KGaGeS4 (I-4)

KGaGeS4 was derived from KGaSnS4 (I-4; itself a constructed crystal) by replacing Sn by Ge.

Our DFT code relaxed the cell in r2SCAN, with our DFT code's soft PAW datasets, plane waves to 500 eV, Gaussian smearing of 0.02 eV. That geometry also served for PBEsol+SOC (GPAW). A copy was also relaxed with the hybrid HSE06 (our DFT code) and PBEsol (our DFT code).

Computing times, on virtual CPUs of a shared AMD EPYC server
Method | k-points | One run
r2SCAN (our DFT code) | 5×5×5 | 45 s on 1 CPU
PBEsol (our DFT code) | 5×5×5 | 22 s on 1 CPU
PBEsol+SOC (GPAW) | 5×5×5 | not given
r2SCAN+D3(BJ) (our DFT code) | 5×5×5 | 15 s on 1 CPU
DD-RSH-CAM (VASP) | 3×3×3 | not given
HSE06 (our DFT code) | 3×3×3 | 34 s on 1 CPU
One run is the wall time to compute the 7-atom cell from scratch, at fixed geometry with those k-points, plus any analysis of its bands, orbitals and charges, which differs between methods. One run of DD-RSH-CAM (VASP) leaves out the run for its permittivity. Semilocal runs correct the energies, forces and stresses of HSE06 (our DFT code) for a coarse k-mesh, and a single run's time leaves them out.

The formation energy's elemental references include the S8 molecule. The HSE06 k-mesh is coarse, which can put its gap about 0.05 eV off.

The crystal is tetragonal (I-4). Its primitive cell in extended XYZ format, in Å:
7
Lattice="3.3005 -3.3005 4.166 -3.3005 3.3005 4.166 -3.3005 -3.3005 -4.166" pbc="T T T"
S 1.12 -1.485 5.389
S -1.816 -2.18 -1.223
S -4.421 -1.816 1.223
S -1.485 -1.12 2.942
K 0 0 0
Ga -3.301 0 2.083
Ge 0 0 4.166

K has 4 S at 3.09 Å; Ga has 4 S at 2.30 Å; Ge has 4 S at 2.23 Å.

Property | r2SCAN | HSE06 | PBEsol | PBEsol+SOC
Band gap (eV) | 3.30 | 3.97 | 2.78 | 2.77
Formation energy (eV/atom) | −0.884 | −0.825 | −0.748 | n/a
Volume per atom (Å³) | 25.93 | 26.35 | 25.47 | n/a
Mean static permittivity | 7.3 | n/a | 8.0 | n/a
Bulk modulus (GPa) | n/a | 25 | 23 | n/a
Harmonic-mean electron mass (m_e) | 0.539 | 0.497 | 0.465 | 0.480
Harmonic-mean hole mass (m_e) | n/a | n/a | n/a | 1.96
Mean electronic permittivity | 4.50 | n/a | 4.98 | n/a
Shear modulus (GPa) | n/a | 14 | 13 | n/a

In r2SCAN the gap is nearly direct; the valence edge is mainly S p.

At 0 K, r2SCAN finds no imaginary vibration at the zone centre.